Relaxed point defects in AsY2Te2Cs (P-3m1)

Each is one defect in a periodic cell, named by the atoms that it adds and removes. Nearby atoms may have rearranged, and its site needn't be the most stable one. Unless it was free, the lattice is the bulk crystal's, which may come from another functional.

Te in place of one Cs atom (As9Cs8Te19Y18, charge -2, atomic moments summing to 0.6 μB), relaxed in r2SCAN+rVV10:
54
Lattice="-12.9439 0 0 -6.472 -11.2098 0 -6.472 3.7366 12.3524" pbc="T T T"
As -6.47 -3.738 0.065
Y -15.09 -8.719 1.634
Y -10.792 -8.724 1.63
Y -6.474 -8.731 1.56
Y -12.945 -4.997 1.627
Y -8.649 -4.998 1.627
Y -4.302 -4.994 1.63
Y -10.793 -1.248 1.556
Y -6.473 -1.232 1.63
Y -2.152 -1.247 1.56
Te -17.284 -9.984 3.259
Te -8.596 -9.983 3.274
Te -12.941 -2.472 3.252
Te -6.474 -6.251 3.368
Te -8.644 -2.489 3.367
Te -4.298 -2.483 3.371
Te -12.94 -9.984 3.456
Te -15.117 -6.223 3.455
Te -10.773 -6.228 3.45
Cs -6.468 -3.741 6.129
Cs -21.41 -7.756 6.177
Cs -17.43 -7.772 6.172
Cs -12.946 -7.473 6.215
Cs -10.949 -3.458 6.166
Cs -14.93 -3.444 6.171
Cs -16.933 -0.001 6.177
Te -12.951 -0.002 6.172
Cs -8.956 -0.004 6.165
Te -21.583 -4.985 8.894
Te -17.24 -4.991 8.885
Te -19.416 -1.229 8.886
Te -12.939 -4.964 8.976
Te -17.24 2.484 8.975
Te -8.644 2.48 8.971
Te -15.072 -1.23 9.082
Te -10.815 -1.231 9.068
Te -12.945 2.467 9.088
Y -23.707 -6.217 10.716
Y -19.411 -6.218 10.715
Y -15.111 -6.22 10.713
Y -21.565 -2.49 10.713
Y -17.266 -2.495 10.707
Y -19.412 1.228 10.712
Y -12.939 -2.483 10.782
Y -15.092 1.243 10.786
Y -10.789 1.243 10.782
As -12.942 -7.476 12.278
As -21.555 -7.447 12.35
As -17.269 -7.449 12.35
As -23.7 -3.736 12.347
As -19.413 -3.739 12.347
As -15.128 -3.742 12.348
As -21.56 -0.028 12.346
As -17.274 -0.031 12.345

Te in place of one Y atom (As9Cs9Te19Y17, charge +1), loosely relaxed in r2SCAN+rVV10:
54
Lattice="-12.9439 0 0 -6.472 -11.2098 0 -6.472 3.7366 12.3524" pbc="T T T"
As -8.631 -7.49 0.029
As -6.47 -3.731 0.006
As -8.63 0.002 0.008
As -0.018 0.009 0.035
As -17.267 -7.475 0.05
Y -15.058 -8.704 1.62
Y -10.836 -8.719 1.612
Te -6.469 -8.719 1.635
Y -12.946 -4.982 1.63
Y -8.651 -4.962 1.621
Y -4.28 -4.949 1.615
Y -10.785 -1.276 1.622
Y -2.179 -1.293 1.612
Y -6.481 -1.248 1.626
Te -8.581 -9.943 3.341
Te -12.945 -9.977 3.439
Te -17.303 -9.927 3.363
Te -6.454 -6.281 3.352
Te -15.095 -6.222 3.409
Te -10.786 -6.236 3.398
Te -12.95 -2.491 3.404
Te -8.637 -2.497 3.429
Te -4.328 -2.487 3.438
Cs -17.241 -7.46 6.184
Cs -8.635 -7.474 6.168
Cs -12.941 -7.448 6.19
Cs -19.428 -3.784 6.186
Cs -10.82 -3.754 6.185
Cs -15.082 -3.742 6.189
Cs -17.213 0.034 6.192
Cs -12.949 -0.014 6.174
Cs -8.658 0.01 6.187
Te -21.589 -4.985 8.95
Te -19.412 -1.245 8.923
Te -12.947 2.49 8.923
Te -17.258 -4.975 8.954
Te -12.949 -4.978 8.983
Te -10.795 -1.257 8.951
Te -15.098 -1.246 8.96
Te -17.258 2.505 8.959
Te -8.624 2.495 8.951
Y -23.726 -6.225 10.743
Y -19.418 -6.241 10.712
Y -15.111 -6.231 10.734
Y -21.554 -2.482 10.691
Y -17.268 -2.477 10.708
Y -12.942 -2.484 10.741
Y -19.408 1.235 10.702
Y -15.088 1.255 10.722
Y -10.798 1.251 10.71
As -19.418 -3.73 12.336
As -17.259 0.001 12.342
As -8.624 -0.004 12.333
As -10.807 3.725 12.35

As in place of one Te atom (As10Cs9Te17Y18, charge -1), relaxed in r2SCAN+rVV10:
54
Lattice="-12.9439 0 0 -6.472 -11.2098 0 -6.472 3.7366 12.3524" pbc="T T T"
As -12.948 -7.478 0.001
As -8.619 -7.478 0.004
As -15.102 -3.737 0.005
As -10.785 -3.731 0.005
As -6.47 -3.737 0.007
As -4.313 -0.003 0.006
Y -10.789 -8.71 1.615
Y -12.937 -4.991 1.615
Y -8.641 -4.991 1.615
Y -4.318 -4.989 1.633
Y -6.478 -1.247 1.634
Y -2.158 -1.249 1.632
Y -15.226 -8.794 1.732
Y -6.356 -8.794 1.727
Y -10.792 -1.114 1.724
As -17.259 -9.97 3.251
Te -12.925 -9.962 3.413
Te -8.649 -9.965 3.411
Te -15.092 -6.216 3.413
Te -10.789 -6.231 3.418
Te -6.481 -6.219 3.414
Te -12.952 -2.513 3.413
Te -8.623 -2.51 3.414
Te -4.315 -2.494 3.419
Cs -17.259 -7.588 6.075
Cs -12.844 0.055 6.074
Cs -8.731 0.056 6.072
Cs -21.567 -7.476 6.182
Cs -12.946 -7.478 6.183
Cs -19.412 -3.737 6.188
Cs -15.101 -3.737 6.19
Cs -10.784 -3.735 6.182
Cs -17.258 -0.003 6.19
Te -17.256 -5.004 8.928
Te -19.43 -1.232 8.929
Te -15.079 -1.233 8.93
Te -10.783 -1.244 8.942
Te -12.938 2.49 8.941
Te -8.628 2.49 8.939
Te -21.576 -4.984 8.953
Te -12.936 -4.985 8.953
Te -17.255 2.497 8.953
Y -19.419 -6.222 10.744
Y -15.091 -6.222 10.743
Y -21.566 -2.501 10.746
Y -17.257 -2.493 10.72
Y -12.942 -2.5 10.746
Y -19.404 1.248 10.743
Y -15.104 1.248 10.744
Y -10.781 1.245 10.718
Y -23.725 -6.227 10.753
As -10.784 -3.718 12.344
As -15.084 3.726 12.346
As -6.485 3.726 12.347

As in place of one Cs atom (As10Cs8Te18Y18, charge +2), loosely relaxed in r2SCAN+rVV10:
54
Lattice="-12.9439 0 0 -6.472 -11.2098 0 -6.472 3.7366 12.3524" pbc="T T T"
As -17.236 -7.474 0.038
As -8.654 -7.471 0.038
As -15.092 -3.755 0.034
As -10.795 -3.759 0.038
As -8.618 0.012 0.038
As -4.323 0.011 0.036
As -6.469 -3.738 0.062
As -12.945 -0.004 0.089
Y -15.019 -8.676 1.538
Y -6.474 -8.63 1.536
Y -10.711 -1.293 1.541
Y -10.864 -8.679 1.551
Y -12.944 -5.075 1.551
Y -2.22 -1.283 1.551
Y -8.62 -4.977 1.676
Y -4.318 -4.983 1.68
Y -6.473 -1.254 1.681
Te -12.955 -9.947 3.435
Te -15.088 -6.255 3.435
Te -6.472 -6.268 3.443
Te -10.797 -6.243 3.443
Te -8.663 -2.473 3.448
Te -4.265 -2.467 3.447
Te -17.373 -10.021 3.507
Te -8.587 -9.963 3.486
Te -12.928 -2.474 3.49
As -12.992 -0.042 4.531
Cs -12.941 -7.478 6.237
Cs -19.409 -3.734 6.192
Cs -21.529 -7.507 6.286
Cs -17.288 -7.517 6.268
Cs -15.079 -3.704 6.272
Cs -10.792 -3.692 6.283
Cs -17.209 -0.003 6.268
Cs -8.684 -0.006 6.263
Te -21.573 -4.982 8.975
Te -17.254 -4.984 8.965
Te -12.941 -4.986 9.008
Te -19.416 -1.235 8.965
Te -15.041 -1.216 8.96
Te -10.838 -1.21 8.967
Te -12.935 2.427 8.967
Te -17.258 2.493 9.008
Te -8.625 2.494 9.01
Y -19.404 -6.281 10.671
Y -23.721 -6.225 10.741
Y -15.098 -6.224 10.739
Y -21.611 -2.456 10.672
Y -17.204 -2.461 10.662
Y -12.937 -2.462 10.742
Y -19.41 1.245 10.739
Y -15.068 1.232 10.74
Y -10.8 1.235 10.752
As -19.419 -3.742 12.319

As in place of one Cs atom (As10Cs8Te18Y18, charge -2), relaxed in r2SCAN+rVV10:
54
Lattice="-12.9439 0 0 -6.472 -11.2098 0 -6.472 3.7366 12.3524" pbc="T T T"
As -10.743 -11.194 0.032
As -17.223 -7.476 0.004
As -12.898 -7.491 0.013
As -8.611 -7.512 0.036
As -15.086 -3.77 -0.001
As -6.458 -3.745 0.04
Y -15.074 -8.719 1.643
Y -6.398 -8.73 1.597
Y -12.924 -5.006 1.648
Y -8.623 -5.009 1.63
Y -4.301 -4.999 1.639
Y -10.758 -1.261 1.574
Y -2.124 -1.309 1.589
Y -6.454 -1.241 1.628
Y -10.771 -8.717 1.659
Te -17.229 -10.026 3.324
Te -12.873 -2.48 3.299
Te -8.484 -10.06 3.436
Te -12.931 -9.974 3.442
Te -6.461 -6.256 3.4
Te -8.598 -2.513 3.398
Te -4.295 -2.493 3.39
Te -15.109 -6.22 3.471
Te -10.771 -6.237 3.463
As -13.886 0.39 5.709
Cs -14.931 -3.398 6.138
Cs -17.46 -7.794 6.172
Cs -21.543 -7.577 6.206
Cs -12.965 -7.459 6.211
Cs -19.358 -3.774 6.162
Cs -10.862 -3.579 6.168
Cs -17.249 0.006 6.195
Cs -8.778 -0.018 6.174
Te -21.549 -4.981 8.916
Te -17.199 -5.006 8.882
Te -19.405 -1.263 8.94
Te -12.929 -4.967 8.955
Te -15.046 -1.211 9.008
Te -10.79 -1.234 8.976
Te -17.258 2.492 8.964
Te -12.942 2.463 9.035
Te -8.627 2.476 8.962
Y -23.701 -6.228 10.724
Y -19.379 -6.232 10.712
Y -15.081 -6.231 10.735
Y -21.559 -2.502 10.732
Y -17.221 -2.502 10.706
Y -12.931 -2.473 10.738
Y -19.393 1.23 10.737
Y -10.788 1.232 10.743
Y -15.089 1.244 10.76
As -25.854 -7.483 12.309
As -21.529 -7.455 12.345
As -17.24 -0.045 12.342

As in place of one Cs atom (As10Cs8Te18Y18, charge +1, atomic moments summing to 0.5 μB), relaxed in r2SCAN+rVV10:
54
Lattice="-12.9439 0 0 -6.472 -11.2098 0 -6.472 3.7366 12.3524" pbc="T T T"
As -17.254 -7.483 0.045
As -8.632 -7.479 0.043
As -15.096 -3.745 0.037
As -10.79 -3.739 0.042
As -8.631 0.004 0.043
As -4.318 0.006 0.038
As -6.47 -3.739 0.07
As -12.945 -0.004 0.075
Y -15.025 -8.677 1.545
Y -10.855 -8.671 1.548
Y -12.935 -5.069 1.55
Y -6.469 -8.698 1.603
Y -10.762 -1.257 1.602
Y -2.193 -1.268 1.596
Y -8.627 -4.983 1.667
Y -4.315 -4.989 1.671
Y -6.475 -1.246 1.671
Te -12.934 -9.948 3.421
Te -6.474 -6.267 3.432
Te -15.08 -6.235 3.421
Te -10.796 -6.237 3.426
Te -8.658 -2.48 3.432
Te -4.294 -2.484 3.432
Te -17.156 -9.91 3.463
Te -8.733 -9.937 3.46
Te -12.967 -2.595 3.459
As -12.947 -0.001 4.196
Cs -12.938 -7.476 6.235
Cs -19.42 -3.743 6.184
Cs -21.528 -7.541 6.272
Cs -17.289 -7.524 6.266
Cs -15.081 -3.684 6.266
Cs -10.818 -3.67 6.272
Cs -17.198 -0.016 6.268
Cs -8.688 -0.01 6.269
Te -21.576 -4.987 8.99
Te -17.259 -4.984 8.994
Te -12.945 -4.983 9.018
Te -19.415 -1.246 8.995
Te -15.043 -1.217 8.995
Te -10.837 -1.215 8.992
Te -12.938 2.431 8.988
Te -17.258 2.491 9.016
Te -8.626 2.494 9.017
Y -19.41 -6.285 10.702
Y -21.617 -2.463 10.702
Y -17.2 -2.46 10.698
Y -23.726 -6.227 10.754
Y -15.098 -6.227 10.756
Y -12.934 -2.473 10.769
Y -19.412 1.246 10.755
Y -15.076 1.24 10.765
Y -10.797 1.237 10.769
As -19.417 -3.74 12.313

Cs in place of one Te atom (As9Cs10Te17Y18, charge +3), relaxed in r2SCAN+rVV10:
54
Lattice="-12.9439 0 0 -6.472 -11.2098 0 -6.472 3.7366 12.3524" pbc="T T T"
As -15.087 -3.758 0.037
As -6.484 -3.756 0.037
As -4.316 0.001 0.039
As -17.259 -7.53 0.074
As -12.916 0.002 0.058
As -8.667 0.007 0.07
Y -14.859 -8.591 1.367
Y -6.712 -8.59 1.366
Y -10.786 -1.544 1.36
Y -4.316 -5.002 1.645
Y -6.482 -1.256 1.646
Y -2.151 -1.256 1.644
Y -10.785 -8.746 1.673
Y -12.951 -4.991 1.671
Y -8.623 -4.993 1.671
Te -13.081 -9.951 3.413
Te -8.484 -9.952 3.41
Te -15.143 -6.371 3.407
Te -6.432 -6.37 3.404
Te -10.785 -6.245 3.418
Te -4.315 -2.504 3.413
Te -12.848 -2.4 3.407
Te -8.724 -2.409 3.406
Cs -17.262 -10.004 3.624
Cs -15.066 -3.766 6.142
Cs -6.505 -3.772 6.144
Cs -4.308 0.029 6.141
Cs -12.908 -7.464 6.226
Cs -8.662 -7.466 6.226
Cs -10.787 -3.798 6.227
Cs -17.259 -7.338 6.376
Cs -13.079 -0.097 6.391
Cs -8.495 -0.097 6.386
Te -21.561 -4.985 8.996
Te -17.26 -4.983 8.955
Te -12.959 -4.984 8.996
Te -19.399 -1.267 8.958
Te -15.117 -1.266 8.964
Te -10.785 -1.246 8.98
Te -17.257 2.464 8.997
Te -12.931 2.473 8.978
Te -8.642 2.472 8.973
Y -19.38 -6.253 10.704
Y -15.126 -6.259 10.705
Y -23.728 -6.238 10.742
Y -21.564 -2.466 10.704
Y -17.254 -2.507 10.664
Y -12.939 -2.467 10.705
Y -19.444 1.218 10.703
Y -15.066 1.217 10.703
Y -10.783 1.234 10.788
As -19.325 -3.701 12.314
As -15.193 -3.703 12.31
As -17.26 -0.122 12.305

Cs in place of one As atom (As8Cs10Te18Y18, charge +4), relaxed in r2SCAN+rVV10:
54
Lattice="-12.9439 0 0 -6.472 -11.2098 0 -6.472 3.7366 12.3524" pbc="T T T"
As -6.474 -3.738 0.003
Y -15.08 -8.706 1.63
Y -10.808 -8.709 1.627
Y -12.946 -5.008 1.628
Y -8.643 -4.99 1.59
Y -4.305 -4.99 1.59
Y -6.474 -1.234 1.59
Y -6.471 -8.292 1.826
Y -10.418 -1.457 1.826
Y -2.531 -1.462 1.821
Te -17.354 -10.019 3.209
Te -8.523 -10.025 3.199
Te -12.943 -2.371 3.198
Te -12.943 -9.979 3.383
Te -15.114 -6.221 3.386
Te -10.778 -6.224 3.383
Te -6.473 -6.035 3.517
Te -8.465 -2.589 3.516
Te -4.477 -2.587 3.521
Cs -17.204 -7.572 6.163
Cs -8.69 -7.578 6.16
Cs -12.948 -7.474 6.162
Cs -14.983 -3.733 6.163
Cs -10.905 -3.739 6.16
Cs -6.471 -3.734 6.161
Cs -12.94 0.002 6.161
Cs -8.684 0.1 6.161
Cs -4.253 0.105 6.161
Te -21.41 -4.886 8.802
Te -17.424 -4.882 8.807
Te -19.414 -1.436 8.807
Te -10.773 -1.252 8.936
Te -15.108 -1.247 8.937
Te -12.946 2.508 8.938
Te -12.944 -5.103 9.123
Te -8.533 2.547 9.113
Te -17.364 2.551 9.123
Y -23.356 -6.012 10.5
Y -15.47 -6.015 10.496
Y -19.417 0.821 10.498
Y -19.414 -6.239 10.733
Y -21.582 -2.483 10.733
Y -17.244 -2.481 10.733
Y -12.942 -2.466 10.694
Y -15.08 1.236 10.695
Y -10.808 1.234 10.691
As -21.601 -7.471 12.34
As -17.231 -7.475 12.335
Cs -12.943 -7.47 12.337
As -15.087 -3.758 12.336
As -10.797 -3.758 12.338
As -19.413 -3.735 12.32
As -17.272 0.023 12.339
As -8.619 0.022 12.336

Cs in place of one Y atom (As9Cs10Te18Y17, charge -2), loosely relaxed in r2SCAN+rVV10:
54
Lattice="-12.9439 0 0 -6.472 -11.2098 0 -6.472 3.7366 12.3524" pbc="T T T"
Y -15.121 -8.728 1.62
Y -10.781 -8.73 1.616
Y -12.95 -4.984 1.586
Y -8.619 -4.983 1.618
Y -4.335 -4.991 1.62
Y -10.784 -1.239 1.62
Y -6.477 -1.248 1.611
Y -2.168 -1.238 1.619
Cs -6.483 -8.724 1.957
Te -12.946 -9.966 3.362
Te -15.095 -6.221 3.393
Te -10.794 -6.226 3.387
Te -12.948 -2.501 3.393
Te -8.627 -2.494 3.371
Te -4.317 -2.498 3.365
Te -6.47 -5.829 3.619
Te -10.442 1.047 3.615
Te -2.51 1.041 3.614
Cs -17.266 -7.476 6.123
Cs -12.944 -7.505 6.144
Cs -8.616 -7.478 6.122
Cs -15.127 -3.718 6.14
Cs -10.766 -3.724 6.14
Cs -12.942 0.023 6.113
Cs -6.47 -3.547 6.268
Cs -8.469 -0.095 6.275
Cs -4.484 -0.101 6.275
Te -21.582 -4.997 8.906
Te -17.25 -4.997 8.904
Te -12.943 -4.981 8.918
Te -15.076 -1.242 8.905
Te -10.813 -1.243 8.912
Te -17.247 2.507 8.908
Te -12.942 2.493 8.912
Te -8.638 2.511 8.908
Te -19.417 -1.239 9.008
Y -19.415 -6.219 10.698
Y -15.078 -6.213 10.75
Y -21.576 -2.492 10.71
Y -17.256 -2.491 10.707
Y -15.103 1.243 10.696
Y -10.779 1.244 10.698
Y -19.416 1.251 10.712
Y -23.755 -6.215 10.755
Y -12.946 -2.52 10.759
As -21.569 -7.475 12.315
As -17.263 -7.475 12.316
As -23.621 -3.672 12.26
As -19.417 -3.744 12.337
As -15.216 -3.667 12.262
As -17.251 0.003 12.338
As -12.943 0.005 12.314
As -8.638 0.003 12.336
As -19.414 3.606 12.262

Y in place of one Te atom (As9Cs9Te17Y19, charge +1), relaxed in r2SCAN+rVV10:
54
Lattice="-12.9439 0 0 -6.472 -11.2098 0 -6.472 3.7366 12.3524" pbc="T T T"
As -10.782 -11.166 0.04
As -15.079 -3.718 0.024
As -6.499 -3.705 0.034
As -12.943 -7.49 0.056
As -8.618 -7.48 0.054
Y -10.771 -1.357 1.14
Y -15.111 -8.694 1.535
Y -6.434 -8.682 1.511
Y -12.915 -4.98 1.619
Y -8.65 -4.974 1.627
Y -4.309 -4.954 1.615
Y -6.475 -1.189 1.604
Y -2.145 -1.208 1.6
Y -10.773 -8.713 1.675
Te -8.435 -9.966 3.449
Te -13.05 -9.945 3.446
Te -15.121 -6.252 3.381
Te -10.778 -6.199 3.443
Te -6.456 -6.241 3.373
Te -4.316 -2.457 3.375
Te -12.827 -2.336 3.384
Te -8.795 -2.263 3.39
Y -10.906 0.001 3.825
Cs -15.089 -3.73 6.133
Cs -6.502 -3.714 6.129
Cs -17.26 -7.529 6.178
Cs -21.537 -7.429 6.2
Cs -12.972 -7.423 6.198
Cs -4.301 -0.002 6.151
Cs -10.792 -3.753 6.26
Cs -13.185 -0.031 6.525
Cs -8.401 0.014 6.484
Te -17.256 -4.995 8.9
Te -17.258 2.485 8.908
Te -21.55 -4.943 8.958
Te -12.965 -4.939 8.961
Te -19.358 -1.294 9
Te -15.159 -1.303 9.01
Te -10.78 -1.222 8.982
Te -12.917 2.52 8.989
Te -8.646 2.526 8.996
Y -23.724 -6.21 10.667
Y -19.387 -6.193 10.728
Y -15.121 -6.193 10.728
Y -21.559 -2.464 10.741
Y -12.943 -2.457 10.741
Y -19.428 1.241 10.685
Y -15.089 1.245 10.684
Y -17.258 -2.576 10.759
Y -10.786 1.259 10.769
As -12.974 -7.452 12.283
As -21.538 -7.444 12.273
As -10.774 -3.722 12.346
As -17.258 -0.123 12.293

Y in place of one Te atom (As9Cs9Te17Y19, charge +3, atomic moments summing to 1.1 μB), relaxed in r2SCAN+rVV10:
54
Lattice="-12.9439 0 0 -6.472 -11.2098 0 -6.472 3.7366 12.3524" pbc="T T T"
As -19.402 -11.18 0.013
As -15.115 -11.172 0.013
As -12.917 -7.477 0.036
As -8.65 -7.466 0.032
As -17.25 -7.444 0.018
As -15.076 -3.714 0.041
As -6.495 -3.705 0.047
As -10.784 -11.166 0.06
Y -10.779 -1.525 1.036
Y -15.049 -8.612 1.511
Y -6.508 -8.601 1.497
Y -12.927 -5.001 1.623
Y -8.644 -4.991 1.628
Y -4.313 -4.942 1.647
Y -6.473 -1.194 1.625
Y -2.152 -1.203 1.623
Y -10.774 -8.721 1.703
Te -15.106 -6.229 3.403
Te -10.778 -6.199 3.431
Te -6.47 -6.225 3.394
Te -4.315 -2.436 3.404
Te -12.78 -2.313 3.379
Te -8.836 -2.251 3.38
Te -13.103 -9.933 3.451
Te -8.401 -9.947 3.456
Y -10.879 0.047 3.633
Cs -17.262 -7.556 6.15
Cs -15.069 -3.715 6.141
Cs -6.515 -3.711 6.131
Cs -21.576 -7.429 6.225
Cs -12.933 -7.423 6.225
Cs -4.302 0.053 6.162
Cs -10.785 -3.784 6.271
Cs -13.137 -0.035 6.509
Cs -8.443 -0.001 6.473
Te -17.257 -5.043 8.89
Te -21.545 -4.949 8.983
Te -12.968 -4.947 8.99
Te -19.373 -1.299 8.976
Te -15.147 -1.296 8.996
Te -10.782 -1.214 8.99
Te -17.258 2.485 8.999
Te -12.911 2.527 8.993
Te -8.657 2.532 8.993
Y -19.482 1.206 10.648
Y -15.025 1.216 10.65
Y -23.721 -6.172 10.693
Y -19.381 -6.197 10.726
Y -15.117 -6.2 10.731
Y -17.257 -2.621 10.685
Y -21.566 -2.458 10.733
Y -12.935 -2.455 10.734
Y -10.779 1.263 10.785
As -17.262 -0.205 12.234

Y in place of one Te atom (As9Cs9Te17Y19, charge +5), loosely relaxed in r2SCAN+rVV10:
54
Lattice="-12.9439 0 0 -6.472 -11.2098 0 -6.472 3.7366 12.3524" pbc="T T T"
As -15.032 -11.192 0.041
As -10.745 -11.175 0.047
As -15.044 -3.738 0.042
As -6.448 -3.727 0.044
As -17.2 -7.444 0.058
As -12.777 0.084 0.37
Y -6.65 -8.296 1.291
Y -10.502 -1.628 1.254
Y -14.914 -8.628 1.527
Y -10.828 -8.675 1.633
Y -12.913 -5.063 1.627
Y -2.287 -1.335 1.605
Y -8.607 -4.974 1.661
Y -4.274 -4.963 1.668
Y -6.429 -1.233 1.668
Y -12.387 0.279 3.09
Te -12.969 -9.934 3.434
Te -8.522 -9.883 3.449
Te -15.08 -6.289 3.429
Te -10.75 -6.22 3.429
Te -12.824 -2.487 3.44
Te -8.696 -2.379 3.449
Te -6.412 -6.311 3.45
Te -4.281 -2.482 3.491
Cs -17.169 -7.494 6.217
Cs -12.877 -7.444 6.246
Cs -15.033 -3.785 6.206
Cs -6.491 -3.739 6.168
Cs -8.588 0.086 6.241
Cs -4.309 0.072 6.212
Cs -21.592 -7.424 6.279
Cs -10.75 -3.797 6.274
Cs -13.02 -0.073 6.529
Te -17.246 -5.025 8.904
Te -19.435 -1.23 8.913
Te -21.535 -4.971 8.996
Te -15.118 -1.274 8.954
Te -10.723 -1.217 8.971
Te -12.867 2.514 8.958
Te -8.57 2.522 9.03
Te -12.911 -4.989 9.06
Te -17.243 2.517 9.065
Y -17.307 -2.536 10.591
Y -14.979 1.228 10.643
Y -19.371 -6.229 10.702
Y -15.147 -6.188 10.697
Y -21.542 -2.473 10.705
Y -12.894 -2.403 10.661
Y -19.401 1.172 10.695
Y -23.641 -6.179 10.77
Y -10.743 1.258 10.756
As -19.371 -3.729 12.331
As -15.223 -3.643 12.273
As -17.23 -0.18 12.262

Y in place of one Te atom (As9Cs9Te17Y19, charge +2, atomic moments summing to 0.5 μB), relaxed in r2SCAN+rVV10:
54
Lattice="-12.9439 0 0 -6.472 -11.2098 0 -6.472 3.7366 12.3524" pbc="T T T"
As -10.78 -11.166 0.044
As -17.244 -7.459 0.001
As -8.625 -7.476 0.048
As -15.079 -3.719 0.027
As -6.491 -3.707 0.035
As -12.936 -7.49 0.058
Y -10.776 -1.382 1.111
Y -15.097 -8.683 1.541
Y -6.453 -8.668 1.515
Y -12.924 -4.985 1.625
Y -8.644 -4.97 1.631
Y -4.31 -4.955 1.635
Y -6.472 -1.193 1.61
Y -2.145 -1.207 1.603
Y -10.767 -8.721 1.691
Te -13.047 -9.941 3.44
Te -15.111 -6.247 3.389
Te -10.774 -6.196 3.43
Te -6.467 -6.235 3.375
Te -4.313 -2.447 3.383
Te -12.83 -2.345 3.386
Te -8.806 -2.249 3.385
Te -8.415 -9.965 3.451
Y -10.925 0.026 3.81
Cs -17.264 -7.541 6.149
Cs -15.091 -3.73 6.138
Cs -6.505 -3.711 6.124
Cs -21.558 -7.433 6.21
Cs -12.946 -7.425 6.21
Cs -4.298 0.019 6.165
Cs -10.784 -3.754 6.258
Cs -13.191 -0.046 6.532
Cs -8.417 0.019 6.469
Te -17.26 -5.005 8.902
Te -21.545 -4.946 8.962
Te -12.963 -4.938 8.966
Te -19.366 -1.299 8.989
Te -15.159 -1.306 9.021
Te -10.778 -1.217 8.988
Te -17.254 2.482 8.953
Te -12.913 2.522 8.983
Te -8.655 2.531 8.981
Y -23.72 -6.183 10.662
Y -19.38 -6.195 10.719
Y -15.116 -6.194 10.719
Y -17.263 -2.589 10.741
Y -21.56 -2.467 10.739
Y -12.938 -2.463 10.742
Y -19.462 1.227 10.659
Y -15.047 1.23 10.663
Y -10.779 1.264 10.771
As -12.967 -7.452 12.292
As -21.549 -7.444 12.296
As -17.265 -0.131 12.277

Y in place of one Te atom (As9Cs9Te17Y19, charge +4, atomic moments summing to 0.4 μB), relaxed in r2SCAN+rVV10:
54
Lattice="-12.9439 0 0 -6.472 -11.2098 0 -6.472 3.7366 12.3524" pbc="T T T"
As -10.745 -11.183 0.043
As -12.946 -7.486 0.013
As -17.202 -7.419 0.013
As -15.049 -3.73 0.042
As -6.438 -3.726 0.021
As -8.542 0.004 0.009
As -12.803 0.068 0.34
Y -6.583 -8.298 1.325
Y -10.465 -1.569 1.309
Y -15.033 -8.692 1.586
Y -10.835 -8.673 1.616
Y -12.916 -5.065 1.614
Y -8.601 -4.974 1.642
Y -2.28 -1.327 1.595
Y -4.277 -4.959 1.65
Y -6.424 -1.242 1.652
Y -12.394 0.295 3.099
Te -12.955 -9.945 3.411
Te -8.556 -9.879 3.434
Te -15.081 -6.268 3.408
Te -10.755 -6.223 3.408
Te -6.427 -6.246 3.436
Te -12.831 -2.5 3.429
Te -8.625 -2.451 3.438
Te -4.275 -2.482 3.468
Cs -17.182 -7.552 6.182
Cs -12.883 -7.449 6.228
Cs -15.041 -3.795 6.213
Cs -19.404 -3.736 6.201
Cs -8.635 0.089 6.186
Cs -4.321 0.064 6.216
Cs -21.586 -7.41 6.263
Cs -10.73 -3.796 6.263
Cs -13.02 -0.051 6.549
Te -17.232 -5.029 8.924
Te -19.435 -1.214 8.926
Te -21.533 -4.967 9.018
Te -15.134 -1.278 8.973
Te -10.712 -1.214 8.967
Te -12.871 2.529 8.967
Te -8.566 2.519 9.027
Te -12.908 -4.994 9.061
Te -17.243 2.514 9.063
Y -17.316 -2.537 10.633
Y -19.366 -6.219 10.72
Y -15.126 -6.201 10.72
Y -21.534 -2.469 10.722
Y -12.889 -2.404 10.659
Y -19.398 1.194 10.721
Y -14.985 1.232 10.653
Y -23.648 -6.188 10.774
Y -10.742 1.26 10.75
As -15.188 -3.661 12.288
As -17.23 -0.137 12.285

Y in place of one As atom (As8Cs9Te18Y19, charge +2, atomic moments summing to 1.4 μB), loosely relaxed in r2SCAN+rVV10:
54
Lattice="-12.9439 0 0 -6.472 -11.2098 0 -6.472 3.7366 12.3524" pbc="T T T"
As -15.039 -11.193 0.017
As -10.801 -11.192 0.009
As -17.212 -7.421 0.017
As -8.662 -7.44 0.011
As -15.091 -3.753 0.011
As -10.769 -3.79 0.012
As -6.468 -3.734 0.032
Y -6.469 -8.602 1.637
Y -8.635 -4.986 1.643
Y -4.308 -4.981 1.644
Y -10.687 -1.303 1.625
Y -6.47 -1.24 1.645
Y -15.072 -8.702 1.671
Y -10.811 -8.7 1.664
Y -12.939 -5.014 1.667
Y -2.296 -1.322 1.713
Te -17.297 -9.99 3.312
Te -8.586 -9.977 3.319
Te -12.933 -2.447 3.317
Te -12.936 -9.969 3.438
Te -15.101 -6.221 3.439
Te -10.776 -6.225 3.441
Te -6.458 -6.234 3.406
Te -8.635 -2.476 3.405
Te -4.335 -2.503 3.444
Cs -6.502 -3.753 5.98
Cs -21.613 -7.564 6.194
Cs -17.214 -7.562 6.183
Cs -12.94 -7.472 6.21
Cs -15.001 -3.727 6.19
Cs -10.878 -3.727 6.19
Cs -12.939 -0.001 6.155
Cs -17.197 0.091 6.195
Cs -8.684 0.085 6.183
Te -21.389 -4.874 8.797
Te -17.464 -4.853 8.768
Te -19.407 -1.486 8.769
Te -15.087 -1.237 8.967
Te -10.793 -1.239 8.962
Te -12.942 2.483 8.961
Te -8.541 2.543 9.147
Te -12.944 -5.119 9.196
Te -17.381 2.567 9.206
Y -23.296 -5.971 10.644
Y -15.556 -5.937 10.583
Y -19.386 0.707 10.59
Y -19.409 -6.235 10.741
Y -21.574 -2.48 10.741
Y -17.243 -2.483 10.753
Y -12.936 -2.461 10.761
Y -15.07 1.237 10.759
Y -10.806 1.235 10.753
Y -13.049 -7.525 11.343
As -19.41 -3.734 12.347
